Relaxed structures: Cmcm CaPtO3(010) on P63/mmc WS2(0001)

3 cells of CaPtO3(010) on 8 of WS2(0001), with [100] along [11-20]; the film is strained by +0.8% and −0.6% in the plane and +0.0% along its normal. The learned potential PET-MAD placed the film on the substrate, for up to three pairs of terminations. DFT then relaxed up to 6 Å on each side of the interface, with the rest of the substrate held and the rest of the film rigid, and the same atoms of each slab alone.

The strained slab of Cmcm CaPtO3(010) alone (30 Ca, 90 O and 30 Pt atoms), relaxed in r2SCAN+rVV10:
150
Lattice="3.1674 0 0 0 21.9444 0 0 0 38.4" pbc="T T F"
Ca 1.252 2.644 7.271
Ca 1.252 9.959 7.271
Ca 1.252 17.274 7.271
O 1.252 0.528 8.092
O 1.252 4.761 8.092
O 1.252 7.843 8.092
O 1.252 12.076 8.092
O 1.252 15.157 8.092
O 1.252 19.391 8.092
O 2.837 2.645 8.63
O 2.837 9.959 8.63
O 2.837 17.274 8.63
Pt 2.836 0.768 9.362
Pt 2.836 4.521 9.362
Pt 2.836 8.083 9.362
Pt 2.836 11.836 9.362
Pt 2.836 15.398 9.362
Pt 2.836 19.15 9.362
O 2.837 6.302 10.187
O 2.837 13.617 10.187
O 2.837 20.932 10.187
O 1.252 1.114 10.632
O 1.252 4.175 10.632
O 1.252 8.428 10.632
O 1.252 11.49 10.632
O 1.252 15.743 10.632
O 1.252 18.805 10.632
Ca 2.836 2.644 11.799
Ca 1.253 6.302 11.847
Ca 2.836 9.959 11.799
Ca 1.253 13.617 11.847
Ca 2.836 17.274 11.799
Ca 1.253 20.931 11.847
O 2.837 0.493 13.009
O 2.835 4.796 13.009
O 2.837 7.808 13.009
O 2.835 12.111 13.009
O 2.837 15.123 13.009
O 2.835 19.426 13.009
O 1.252 2.644 13.45
O 1.252 9.959 13.45
O 1.252 17.274 13.45
Pt 1.254 0.816 14.276
Pt 1.252 4.473 14.277
Pt 1.254 8.13 14.276
Pt 1.252 11.788 14.277
Pt 1.254 15.445 14.276
Pt 1.252 19.103 14.277
O 1.252 6.302 15.103
O 1.252 13.617 15.103
O 1.252 20.931 15.103
O 2.837 1.138 15.544
O 2.836 4.152 15.545
O 2.837 8.453 15.544
O 2.836 11.467 15.545
O 2.837 15.768 15.544
O 2.836 18.782 15.545
Ca 1.252 2.645 16.728
Ca 2.836 6.302 16.749
Ca 1.252 9.96 16.728
Ca 2.836 13.617 16.749
Ca 1.252 17.274 16.728
Ca 2.836 20.932 16.749
O 1.254 0.493 17.933
O 1.252 4.796 17.932
O 1.254 7.808 17.933
O 1.252 12.111 17.932
O 1.254 15.123 17.933
O 1.252 19.426 17.932
O 2.836 2.644 18.374
O 2.836 9.959 18.374
O 2.836 17.274 18.374
Pt 2.837 0.816 19.2
Pt 2.835 4.473 19.201
Pt 2.837 8.13 19.2
Pt 2.835 11.788 19.201
Pt 2.837 15.445 19.2
Pt 2.835 19.103 19.201
O 2.836 6.302 20.026
O 2.836 13.617 20.026
O 2.836 20.931 20.026
O 1.253 1.138 20.467
O 1.252 4.152 20.468
O 1.253 8.453 20.467
O 1.252 11.467 20.468
O 1.253 15.768 20.467
O 1.252 18.782 20.468
Ca 2.836 2.645 21.651
Ca 1.252 6.302 21.673
Ca 2.836 9.96 21.651
Ca 1.252 13.617 21.673
Ca 2.836 17.274 21.651
Ca 1.252 20.932 21.673
O 2.837 0.493 22.856
O 2.835 4.796 22.856
O 2.837 7.808 22.856
O 2.835 12.111 22.856
O 2.837 15.123 22.856
O 2.835 19.426 22.856
O 1.252 2.644 23.297
O 1.252 9.959 23.297
O 1.252 17.274 23.297
Pt 1.254 0.816 24.123
Pt 1.252 4.473 24.124
Pt 1.254 8.13 24.123
Pt 1.252 11.788 24.124
Pt 1.254 15.445 24.123
Pt 1.252 19.103 24.124
O 1.252 6.302 24.949
O 1.252 13.617 24.949
O 1.252 20.931 24.949
O 2.837 1.138 25.39
O 2.836 4.152 25.391
O 2.837 8.453 25.39
O 2.836 11.467 25.391
O 2.837 15.768 25.39
O 2.836 18.782 25.391
Ca 1.253 2.645 26.568
Ca 2.837 6.302 26.607
Ca 1.253 9.96 26.568
Ca 2.837 13.617 26.607
Ca 1.253 17.274 26.568
Ca 2.837 20.931 26.607
O 1.255 0.524 27.776
O 1.254 4.766 27.775
O 1.255 7.839 27.776
O 1.254 12.08 27.775
O 1.255 15.153 27.776
O 1.254 19.395 27.775
O 2.836 2.645 28.229
O 2.836 9.96 28.229
O 2.836 17.275 28.229
Pt 2.839 0.864 29.051
Pt 2.837 4.427 29.051
Pt 2.839 8.179 29.051
Pt 2.837 11.742 29.051
Pt 2.839 15.494 29.051
Pt 2.837 19.056 29.051
O 2.83 6.302 29.79
O 2.83 13.617 29.79
O 2.83 20.931 29.79
O 1.255 1.096 30.319
O 1.254 4.193 30.318
O 1.255 8.41 30.319
O 1.254 11.508 30.318
O 1.255 15.725 30.319
O 1.254 18.822 30.318
Ca 1.246 6.303 31.163
Ca 1.246 13.618 31.163
Ca 1.246 20.933 31.163

The interface (30 Ca, 90 O, 30 Pt, 64 S and 32 W atoms), relaxed in r2SCAN+rVV10:
246
Lattice="3.1674 0 0 0 21.9444 0 0 0 61.44" pbc="T T F"
S 1.585 0.913 6.797
S 0.001 3.656 6.797
S 1.585 6.399 6.797
S 0.001 9.143 6.797
S 1.585 11.886 6.797
S 0.001 14.629 6.797
S 1.585 17.372 6.797
S 0.001 20.115 6.797
W 3.167 1.827 8.359
W 1.583 4.57 8.359
W 3.167 7.314 8.359
W 1.583 10.056 8.359
W 3.167 12.8 8.359
W 1.583 15.543 8.359
W 3.167 18.286 8.359
W 1.583 21.029 8.359
S 1.584 0.914 9.921
S 0 3.657 9.921
S 1.584 6.4 9.921
S 0 9.143 9.921
S 1.584 11.886 9.921
S 0 14.63 9.921
S 1.584 17.373 9.921
S 0 20.116 9.921
S 0 1.829 12.974
S 1.584 4.572 12.974
S 0 7.315 12.974
S 1.584 10.058 12.974
S 0 12.801 12.974
S 1.584 15.544 12.974
S 0 18.287 12.974
S 1.584 21.03 12.974
W 1.584 0.914 14.536
W 0 3.657 14.536
W 1.584 6.4 14.536
W 0 9.143 14.536
W 1.584 11.887 14.536
W 0 14.63 14.536
W 1.584 17.373 14.536
W 0 20.116 14.536
S 0 1.829 16.097
S 1.584 4.572 16.097
S 0 7.315 16.097
S 1.584 10.058 16.097
S 0 12.801 16.097
S 1.584 15.544 16.097
S 0 18.287 16.097
S 1.584 21.03 16.097
S 1.584 0.914 19.184
S 0 3.657 19.184
S 1.584 6.4 19.184
S 0 9.143 19.184
S 1.584 11.887 19.184
S 0 14.63 19.184
S 1.584 17.373 19.184
S 0 20.116 19.184
W 0 1.829 20.745
W 1.584 4.572 20.745
W 0 7.315 20.745
W 1.584 10.058 20.745
W 0 12.801 20.745
W 1.584 15.544 20.745
W 0 18.287 20.745
W 1.584 21.03 20.745
S 1.584 0.914 22.307
S 0 3.657 22.307
S 1.584 6.4 22.307
S 0 9.143 22.307
S 1.584 11.887 22.307
S 0 14.63 22.307
S 1.584 17.373 22.307
S 0 20.116 22.307
S 3.164 12.776 25.322
S 1.582 15.557 25.307
S 3.164 18.328 25.34
S 3.16 1.849 25.434
S 1.577 4.573 25.441
S 3.161 7.289 25.416
S 1.579 10.044 25.366
S 1.578 21.048 25.389
W 3.162 9.152 26.939
W 1.58 11.895 26.914
W 3.166 14.612 26.859
W 1.581 17.395 26.887
W 1.576 0.897 26.977
W 3.16 3.682 27.018
W 1.577 6.396 27.001
W 3.162 20.122 26.954
S 1.583 15.54 28.393
S 3.158 1.821 28.547
S 3.159 7.357 28.549
S 1.579 10.085 28.5
S 3.164 12.818 28.475
S 3.164 18.267 28.485
S 1.577 21 28.544
S 1.577 4.583 28.598
Ca 1.537 0.99 31.033
Ca 1.534 8.268 31.051
Ca 1.523 15.607 31.191
O 3.116 2.447 31.832
O 3.115 6.81 31.839
O 3.115 9.733 31.82
O 3.117 21.474 31.817
O 3.11 14.116 31.854
O 3.11 17.096 31.856
O 1.53 4.63 32.224
O 1.528 11.929 32.223
O 1.528 19.281 32.222
Pt 1.532 2.883 33.074
Pt 1.531 6.375 33.08
Pt 1.531 10.179 33.066
Pt 1.527 13.667 33.093
Pt 1.527 17.544 33.094
Pt 1.532 21.031 33.063
O 1.527 15.605 33.849
O 1.532 0.984 33.854
O 1.531 8.279 33.856
O 3.115 3.193 34.329
O 3.115 6.067 34.334
O 3.115 10.494 34.319
O 3.111 13.369 34.345
O 3.111 17.841 34.346
O 3.115 20.716 34.318
Ca 3.115 0.98 35.485
Ca 1.53 4.63 35.539
Ca 3.115 8.284 35.486
Ca 1.529 11.932 35.543
Ca 3.111 15.605 35.483
Ca 1.529 19.278 35.543
O 1.531 2.481 36.717
O 1.529 6.783 36.716
O 1.531 9.796 36.717
O 1.529 14.098 36.716
O 1.531 17.11 36.717
O 1.529 21.413 36.716
O 3.113 4.632 37.158
O 3.113 11.947 37.158
O 3.113 19.261 37.158
Pt 3.115 2.803 37.984
Pt 3.112 6.461 37.985
Pt 3.115 10.118 37.984
Pt 3.112 13.775 37.985
Pt 3.115 17.433 37.984
Pt 3.112 21.09 37.985
O 3.113 0.975 38.81
O 3.113 8.289 38.81
O 3.113 15.604 38.81
O 1.53 3.126 39.251
O 1.529 6.14 39.252
O 1.53 10.441 39.251
O 1.529 13.454 39.252
O 1.53 17.755 39.251
O 1.529 20.769 39.252
Ca 3.113 4.632 40.435
Ca 3.113 11.947 40.435
Ca 3.113 19.262 40.435
Ca 1.53 0.975 40.457
Ca 1.53 8.29 40.457
Ca 1.53 15.604 40.457
O 3.114 2.481 41.64
O 3.112 6.783 41.64
O 3.114 9.796 41.64
O 3.112 14.098 41.64
O 3.114 17.11 41.64
O 3.112 21.413 41.64
O 1.529 4.632 42.081
O 1.529 11.947 42.081
O 1.529 19.261 42.081
Pt 1.531 2.803 42.907
Pt 1.529 6.461 42.908
Pt 1.531 10.118 42.907
Pt 1.529 13.775 42.908
Pt 1.531 17.433 42.907
Pt 1.529 21.09 42.908
O 1.53 0.975 43.733
O 1.53 8.289 43.733
O 1.53 15.604 43.733
O 3.114 3.126 44.175
O 3.113 6.14 44.175
O 3.114 10.441 44.175
O 3.113 13.454 44.175
O 3.114 17.755 44.175
O 3.113 20.769 44.175
Ca 3.113 0.975 45.38
Ca 1.53 4.632 45.358
Ca 3.113 8.29 45.38
Ca 1.53 11.947 45.358
Ca 3.113 15.604 45.38
Ca 1.53 19.262 45.358
O 1.531 2.481 46.563
O 1.529 6.783 46.563
O 1.531 9.796 46.563
O 1.529 14.098 46.563
O 1.531 17.11 46.563
O 1.529 21.413 46.563
O 3.113 4.632 47.004
O 3.113 11.947 47.004
O 3.113 19.261 47.004
Pt 3.115 2.803 47.83
Pt 3.112 6.461 47.831
Pt 3.115 10.118 47.83
Pt 3.112 13.775 47.831
Pt 3.115 17.433 47.83
Pt 3.112 21.09 47.831
O 3.113 0.975 48.657
O 3.113 8.289 48.657
O 3.113 15.604 48.657
O 1.53 3.126 49.098
O 1.529 6.14 49.099
O 1.53 10.441 49.098
O 1.529 13.454 49.099
O 1.53 17.755 49.098
O 1.529 20.769 49.099
Ca 1.53 0.975 50.253
Ca 3.115 4.631 50.327
Ca 1.53 8.29 50.253
Ca 3.115 11.946 50.327
Ca 1.53 15.605 50.253
Ca 3.115 19.261 50.327
O 3.114 2.416 51.503
O 3.114 6.85 51.504
O 3.114 9.73 51.503
O 3.114 14.165 51.504
O 3.114 17.045 51.503
O 3.114 21.48 51.504
O 1.531 4.633 51.981
O 1.531 11.948 51.981
O 1.531 19.263 51.981
Pt 1.53 2.715 52.746
Pt 1.53 6.552 52.747
Pt 1.53 10.03 52.746
Pt 1.53 13.867 52.747
Pt 1.53 17.345 52.746
Pt 1.53 21.181 52.747
O 1.522 0.976 53.595
O 1.522 8.291 53.595
O 1.522 15.606 53.595
O 3.114 3.161 54.007
O 3.115 6.109 54.01
O 3.114 10.475 54.007
O 3.115 13.424 54.01
O 3.114 17.79 54.007
O 3.115 20.739 54.01
Ca 1.535 4.636 54.65
Ca 1.535 11.951 54.65
Ca 1.535 19.266 54.65

The strained slab of Cmcm CaPtO3(010) alone (30 Ca, 90 O and 30 Pt atoms), relaxed in r2SCAN+rVV10:
150
Lattice="3.1674 0 0 0 21.9444 0 0 0 38.4" pbc="T T F"
Ca 1.525 0.979 7.505
Ca 1.526 8.293 7.505
Ca 1.525 15.608 7.505
O 3.109 2.459 8.108
O 3.109 6.813 8.108
O 3.109 9.774 8.108
O 3.109 14.128 8.108
O 3.109 17.089 8.108
O 3.109 21.442 8.108
O 1.523 4.636 8.491
O 1.523 11.951 8.491
O 1.523 19.266 8.491
Pt 1.525 2.913 9.372
Pt 1.525 6.359 9.371
Pt 1.525 10.228 9.371
Pt 1.525 13.674 9.371
Pt 1.525 17.542 9.372
Pt 1.525 20.989 9.371
O 1.526 0.979 10.141
O 1.526 8.294 10.141
O 1.526 15.608 10.141
O 3.109 3.208 10.619
O 3.109 6.064 10.618
O 3.109 10.523 10.619
O 3.109 13.379 10.618
O 3.109 17.837 10.619
O 3.109 20.694 10.618
Ca 3.11 0.978 11.772
Ca 3.11 8.293 11.772
Ca 3.11 15.608 11.772
Ca 1.525 4.636 11.85
Ca 1.525 11.951 11.85
Ca 1.525 19.266 11.85
O 1.526 2.484 13.009
O 1.525 6.787 13.009
O 1.526 9.799 13.009
O 1.525 14.102 13.009
O 1.526 17.114 13.009
O 1.525 21.417 13.009
O 3.109 4.636 13.451
O 3.109 11.95 13.451
O 3.109 19.265 13.451
Pt 3.11 2.807 14.277
Pt 3.108 6.464 14.277
Pt 3.11 10.121 14.277
Pt 3.108 13.779 14.277
Pt 3.11 17.436 14.277
Pt 3.108 21.094 14.277
O 3.109 0.978 15.103
O 3.109 8.293 15.103
O 3.109 15.608 15.103
O 1.526 3.129 15.544
O 1.525 6.143 15.545
O 1.526 10.444 15.544
O 1.525 13.458 15.545
O 1.526 17.759 15.544
O 1.525 20.773 15.545
Ca 1.525 0.979 16.749
Ca 3.109 4.636 16.728
Ca 1.525 8.293 16.749
Ca 3.109 11.951 16.728
Ca 1.525 15.608 16.749
Ca 3.109 19.265 16.728
O 3.11 2.484 17.933
O 3.108 6.787 17.932
O 3.11 9.799 17.933
O 3.108 14.102 17.932
O 3.11 17.114 17.933
O 3.108 21.417 17.932
O 1.525 4.636 18.374
O 1.525 11.95 18.374
O 1.525 19.265 18.374
Pt 1.527 2.807 19.2
Pt 1.524 6.464 19.201
Pt 1.527 10.121 19.2
Pt 1.524 13.779 19.201
Pt 1.527 17.436 19.2
Pt 1.524 21.094 19.201
O 1.525 0.978 20.026
O 1.525 8.293 20.026
O 1.525 15.608 20.026
O 3.11 3.129 20.467
O 3.108 6.143 20.468
O 3.11 10.444 20.467
O 3.108 13.458 20.468
O 3.11 17.759 20.467
O 3.108 20.773 20.468
Ca 3.109 0.979 21.673
Ca 1.525 4.636 21.651
Ca 3.109 8.293 21.673
Ca 1.525 11.951 21.651
Ca 3.109 15.608 21.673
Ca 1.525 19.265 21.651
O 1.526 2.484 22.856
O 1.525 6.787 22.856
O 1.526 9.799 22.856
O 1.525 14.102 22.856
O 1.526 17.114 22.856
O 1.525 21.417 22.856
O 3.109 4.636 23.297
O 3.109 11.95 23.297
O 3.109 19.265 23.297
Pt 3.11 2.807 24.123
Pt 3.108 6.464 24.124
Pt 3.11 10.121 24.123
Pt 3.108 13.779 24.124
Pt 3.11 17.436 24.123
Pt 3.108 21.094 24.124
O 3.109 0.978 24.95
O 3.109 8.293 24.95
O 3.109 15.608 24.95
O 1.526 3.129 25.391
O 1.525 6.143 25.392
O 1.526 10.444 25.391
O 1.525 13.458 25.392
O 1.526 17.759 25.391
O 1.525 20.773 25.392
Ca 1.525 0.979 26.546
Ca 1.525 8.294 26.546
Ca 1.525 15.609 26.546
Ca 3.111 4.635 26.62
Ca 3.111 11.95 26.62
Ca 3.111 19.265 26.62
O 3.109 2.419 27.796
O 3.11 6.854 27.796
O 3.109 9.734 27.796
O 3.11 14.168 27.796
O 3.109 17.049 27.796
O 3.11 21.483 27.796
O 1.526 4.637 28.274
O 1.526 11.952 28.274
O 1.526 19.267 28.274
Pt 1.526 2.719 29.039
Pt 1.526 6.555 29.039
Pt 1.526 10.034 29.039
Pt 1.526 13.87 29.039
Pt 1.526 17.348 29.039
Pt 1.526 21.185 29.039
O 1.517 0.98 29.887
O 1.517 8.295 29.887
O 1.517 15.61 29.887
O 3.11 3.164 30.3
O 3.111 6.113 30.303
O 3.11 10.479 30.3
O 3.111 13.428 30.303
O 3.11 17.794 30.3
O 3.111 20.743 30.303
Ca 1.53 4.64 30.942
Ca 1.53 11.955 30.942
Ca 1.53 19.27 30.942

The interface (30 Ca, 90 O, 30 Pt, 64 S and 32 W atoms), relaxed in r2SCAN+rVV10:
246
Lattice="3.1674 0 0 0 21.9444 0 0 0 64.8" pbc="T T F"
S 1.585 0.913 6.859
S 0.001 3.656 6.859
S 1.585 6.399 6.859
S 0.001 9.143 6.859
S 1.585 11.886 6.859
S 0.001 14.629 6.859
S 1.585 17.372 6.859
S 0.001 20.115 6.859
W 3.167 1.827 8.42
W 1.583 4.57 8.42
W 3.167 7.314 8.42
W 1.583 10.056 8.42
W 3.167 12.8 8.42
W 1.583 15.543 8.42
W 3.167 18.286 8.42
W 1.583 21.029 8.42
S 1.584 0.914 9.982
S 0 3.657 9.982
S 1.584 6.4 9.982
S 0 9.143 9.982
S 1.584 11.886 9.982
S 0 14.63 9.982
S 1.584 17.373 9.982
S 0 20.116 9.982
S 0 1.829 13.035
S 1.584 4.572 13.035
S 0 7.315 13.035
S 1.584 10.058 13.035
S 0 12.801 13.035
S 1.584 15.544 13.035
S 0 18.287 13.035
S 1.584 21.03 13.035
W 1.584 0.914 14.597
W 0 3.657 14.597
W 1.584 6.4 14.597
W 0 9.143 14.597
W 1.584 11.887 14.597
W 0 14.63 14.597
W 1.584 17.373 14.597
W 0 20.116 14.597
S 0 1.829 16.159
S 1.584 4.572 16.159
S 0 7.315 16.159
S 1.584 10.058 16.159
S 0 12.801 16.159
S 1.584 15.544 16.159
S 0 18.287 16.159
S 1.584 21.03 16.159
S 1.584 0.914 19.245
S 0 3.657 19.245
S 1.584 6.4 19.245
S 0 9.143 19.245
S 1.584 11.887 19.245
S 0 14.63 19.245
S 1.584 17.373 19.245
S 0 20.116 19.245
W 0 1.829 20.807
W 1.584 4.572 20.807
W 0 7.315 20.807
W 1.584 10.058 20.807
W 0 12.801 20.807
W 1.584 15.544 20.807
W 0 18.287 20.807
W 1.584 21.03 20.807
S 1.584 0.914 22.368
S 0 3.657 22.368
S 1.584 6.4 22.368
S 0 9.143 22.368
S 1.584 11.887 22.368
S 0 14.63 22.368
S 1.584 17.373 22.368
S 0 20.116 22.368
S 3.162 1.779 25.431
S 1.583 4.529 25.378
S 0.002 7.307 25.363
S 1.58 10.055 25.415
S 3.157 12.786 25.453
S 1.567 15.53 25.465
S 3.153 18.263 25.481
S 1.571 20.995 25.471
W 1.587 6.372 26.913
W 1.577 0.895 27.013
W 3.166 3.635 26.953
W 3.165 9.117 26.96
W 1.575 11.857 27.006
W 3.151 14.606 27.022
W 1.568 17.349 27.041
W 3.154 20.094 27.039
S 1.583 4.566 28.505
S 0.006 7.266 28.472
S 1.58 10.004 28.544
S 3.163 1.844 28.554
S 3.157 12.764 28.578
S 1.563 15.51 28.584
S 3.152 18.264 28.609
S 1.569 21.023 28.595
O 3.007 0.287 31.088
O 3.025 15.131 31.102
O 2.981 8.005 31.161
Pt 1.42 0.152 32.248
Pt 1.44 14.89 32.246
Pt 1.4 7.698 32.287
O 1.425 1.872 33.16
O 1.429 16.581 33.203
O 1.405 9.38 33.262
O 2.985 7.071 33.542
O 3.02 14.326 33.529
O 3.005 21.606 33.547
Ca 3.008 1.87 34.659
Ca 1.409 5.86 34.718
Ca 2.99 9.24 34.738
Ca 1.428 13.138 34.714
Ca 3.013 16.516 34.691
Ca 1.421 20.434 34.74
O 1.417 3.529 35.813
O 1.419 10.855 35.84
O 1.419 18.155 35.829
O 1.42 0.525 35.941
O 1.422 15.153 35.942
O 1.416 7.848 35.951
O 2.995 5.664 36.325
O 3.009 12.98 36.332
O 3.004 20.291 36.342
Pt 3.001 3.828 37.124
Pt 3.003 11.152 37.138
Pt 3.002 18.458 37.134
Pt 3.003 0.179 37.177
Pt 3.001 7.491 37.179
Pt 3.004 14.807 37.176
O 3.002 2.001 37.974
O 3.002 9.315 37.974
O 3.002 16.63 37.974
O 1.418 4.15 38.416
O 1.419 7.164 38.415
O 1.418 11.465 38.416
O 1.419 14.479 38.415
O 1.418 18.78 38.416
O 1.419 21.794 38.415
Ca 1.418 2 39.621
Ca 3.002 5.658 39.599
Ca 1.418 9.315 39.621
Ca 3.002 12.973 39.599
Ca 1.418 16.63 39.621
Ca 3.002 20.287 39.599
O 3.003 0.494 40.804
O 3.001 3.506 40.804
O 3.003 7.809 40.804
O 3.001 10.821 40.804
O 3.003 15.124 40.804
O 3.001 18.136 40.804
O 1.418 5.658 41.245
O 1.418 12.973 41.245
O 1.418 20.288 41.245
Pt 1.42 0.172 42.071
Pt 1.418 3.829 42.072
Pt 1.42 7.487 42.071
Pt 1.418 11.144 42.072
Pt 1.42 14.802 42.071
Pt 1.418 18.459 42.072
O 1.418 2.001 42.897
O 1.418 9.315 42.897
O 1.418 16.63 42.897
O 3.002 4.15 43.339
O 3.003 7.164 43.339
O 3.002 11.465 43.339
O 3.003 14.479 43.339
O 3.002 18.78 43.339
O 3.003 21.794 43.339
Ca 3.002 2 44.544
Ca 1.418 5.658 44.522
Ca 3.002 9.315 44.544
Ca 1.418 12.973 44.522
Ca 3.002 16.63 44.544
Ca 1.418 20.287 44.522
O 1.419 0.494 45.727
O 1.418 3.506 45.727
O 1.419 7.809 45.727
O 1.418 10.821 45.727
O 1.419 15.124 45.727
O 1.418 18.136 45.727
O 3.002 5.658 46.168
O 3.002 12.973 46.168
O 3.002 20.288 46.168
Pt 3.003 0.172 46.994
Pt 3.001 3.829 46.995
Pt 3.003 7.487 46.994
Pt 3.001 11.144 46.995
Pt 3.003 14.802 46.994
Pt 3.001 18.459 46.995
O 3.002 2.001 47.821
O 3.002 9.315 47.821
O 3.002 16.63 47.821
O 1.418 4.15 48.263
O 1.419 7.164 48.262
O 1.418 11.465 48.263
O 1.419 14.479 48.262
O 1.418 18.78 48.263
O 1.419 21.794 48.262
Ca 3.002 5.658 49.446
Ca 3.002 12.973 49.446
Ca 3.002 20.287 49.446
Ca 1.418 2 49.467
Ca 1.418 9.315 49.467
Ca 1.418 16.63 49.467
O 3.003 0.494 50.651
O 3.001 3.506 50.65
O 3.003 7.809 50.651
O 3.001 10.821 50.65
O 3.003 15.124 50.651
O 3.001 18.136 50.65
O 1.418 5.658 51.092
O 1.418 12.973 51.092
O 1.418 20.288 51.092
Pt 1.419 0.172 51.932
Pt 1.418 3.836 51.889
Pt 1.419 7.486 51.932
Pt 1.418 11.151 51.889
Pt 1.419 14.801 51.932
Pt 1.418 18.466 51.889
O 1.414 2.007 52.737
O 1.414 9.322 52.737
O 1.414 16.637 52.737
O 3.002 4.184 53.131
O 3.002 11.498 53.131
O 3.002 18.813 53.131
O 3.004 7.198 53.237
O 3.004 14.513 53.237
O 3.004 21.828 53.237
Ca 2.999 2.163 54.322
Ca 2.999 9.478 54.322
Ca 2.999 16.793 54.322
Ca 1.421 5.548 54.364
Ca 1.421 12.863 54.364
Ca 1.421 20.178 54.364
O 1.413 3.366 55.568
O 1.413 10.681 55.568
O 1.413 17.995 55.568
O 3.006 5.665 55.881
O 3.006 12.979 55.881
O 3.006 20.294 55.881
Pt 2.992 3.958 56.832
Pt 2.992 11.272 56.832
Pt 2.992 18.587 56.832
O 1.41 4.12 57.974
O 1.41 11.435 57.974
O 1.41 18.75 57.974

The strained slab of Cmcm CaPtO3(010) alone (30 Ca, 90 O and 30 Pt atoms), relaxed in r2SCAN+rVV10:
150
Lattice="3.1674 0 0 0 21.9444 0 0 0 40.32" pbc="T T F"
O 2.998 0.445 6.721
O 2.998 7.76 6.721
O 2.998 15.075 6.721
Pt 1.414 0.24 7.868
Pt 1.414 7.555 7.868
Pt 1.414 14.87 7.868
O 1.417 1.929 8.832
O 1.417 9.244 8.832
O 1.417 16.559 8.832
O 2.998 7.003 9.161
O 2.998 14.318 9.161
O 2.998 21.633 9.161
Ca 3 1.869 10.311
Ca 1.415 5.821 10.339
Ca 3 9.184 10.311
Ca 1.415 13.136 10.339
Ca 3 16.499 10.311
Ca 1.415 20.451 10.339
O 1.414 3.514 11.461
O 1.414 10.829 11.461
O 1.414 18.144 11.461
O 1.415 0.51 11.573
O 1.415 7.824 11.573
O 1.415 15.139 11.573
O 2.999 5.645 11.957
O 2.999 12.96 11.957
O 2.999 20.274 11.957
Pt 2.999 0.158 12.804
Pt 2.998 3.813 12.759
Pt 2.999 7.473 12.804
Pt 2.998 11.128 12.759
Pt 2.999 14.788 12.804
Pt 2.998 18.443 12.759
O 2.998 1.981 13.602
O 2.998 9.296 13.602
O 2.998 16.611 13.602
O 1.414 4.131 14.044
O 1.416 7.145 14.043
O 1.414 11.446 14.044
O 1.416 14.46 14.043
O 1.414 18.761 14.044
O 1.416 21.774 14.043
Ca 1.415 1.981 15.248
Ca 2.998 5.638 15.226
Ca 1.415 9.296 15.248
Ca 2.998 12.953 15.226
Ca 1.415 16.61 15.248
Ca 2.998 20.268 15.226
O 2.999 0.475 16.431
O 2.998 3.487 16.431
O 2.999 7.79 16.431
O 2.998 10.802 16.431
O 2.999 15.105 16.431
O 2.998 18.117 16.431
O 1.415 5.639 16.873
O 1.415 12.954 16.873
O 1.415 20.268 16.873
Pt 1.416 0.153 17.699
Pt 1.414 3.81 17.7
Pt 1.416 7.468 17.699
Pt 1.414 11.125 17.7
Pt 1.416 14.782 17.699
Pt 1.414 18.44 17.7
O 1.415 1.981 18.525
O 1.415 9.296 18.525
O 1.415 16.611 18.525
O 2.998 4.131 18.967
O 2.999 7.145 18.966
O 2.998 11.446 18.967
O 2.999 14.46 18.966
O 2.998 18.761 18.967
O 2.999 21.774 18.966
Ca 1.415 5.638 20.15
Ca 1.415 12.953 20.15
Ca 1.415 20.268 20.15
Ca 2.998 1.981 20.172
Ca 2.998 9.296 20.172
Ca 2.998 16.61 20.172
O 1.416 0.475 21.355
O 1.414 3.487 21.355
O 1.416 7.79 21.355
O 1.414 10.802 21.355
O 1.416 15.105 21.355
O 1.414 18.117 21.355
O 2.998 5.639 21.796
O 2.998 12.954 21.796
O 2.998 20.268 21.796
Pt 3 0.153 22.622
Pt 2.998 3.81 22.623
Pt 3 7.468 22.622
Pt 2.998 11.125 22.623
Pt 3 14.782 22.622
Pt 2.998 18.44 22.623
O 2.998 1.981 23.448
O 2.998 9.296 23.448
O 2.998 16.611 23.448
O 1.414 4.131 23.89
O 1.416 7.145 23.889
O 1.414 11.446 23.89
O 1.416 14.46 23.889
O 1.414 18.761 23.89
O 1.416 21.774 23.889
Ca 1.415 1.981 25.095
Ca 2.998 5.638 25.073
Ca 1.415 9.296 25.095
Ca 2.998 12.953 25.073
Ca 1.415 16.61 25.095
Ca 2.998 20.268 25.073
O 2.999 0.475 26.278
O 2.998 3.487 26.278
O 2.999 7.79 26.278
O 2.998 10.802 26.278
O 2.999 15.105 26.278
O 2.998 18.117 26.278
O 1.415 5.639 26.719
O 1.415 12.954 26.719
O 1.415 20.268 26.719
Pt 1.414 3.817 27.517
Pt 1.414 11.132 27.517
Pt 1.414 18.447 27.517
Pt 1.416 0.152 27.56
Pt 1.416 7.467 27.56
Pt 1.416 14.782 27.56
O 1.411 1.988 28.364
O 1.411 9.303 28.364
O 1.411 16.618 28.364
O 2.999 4.164 28.758
O 2.999 11.479 28.758
O 2.999 18.794 28.758
O 3 7.179 28.865
O 3 14.494 28.865
O 3 21.809 28.865
Ca 2.996 2.144 29.95
Ca 1.417 5.529 29.991
Ca 2.996 9.459 29.95
Ca 1.417 12.844 29.991
Ca 2.996 16.774 29.95
Ca 1.417 20.158 29.991
O 1.41 3.346 31.195
O 1.41 10.661 31.195
O 1.41 17.976 31.195
O 3.002 5.645 31.509
O 3.002 12.96 31.509
O 3.002 20.275 31.509
Pt 2.988 3.938 32.46
Pt 2.988 11.253 32.46
Pt 2.988 18.568 32.46
O 1.407 4.101 33.602
O 1.407 11.416 33.602
O 1.407 18.731 33.602
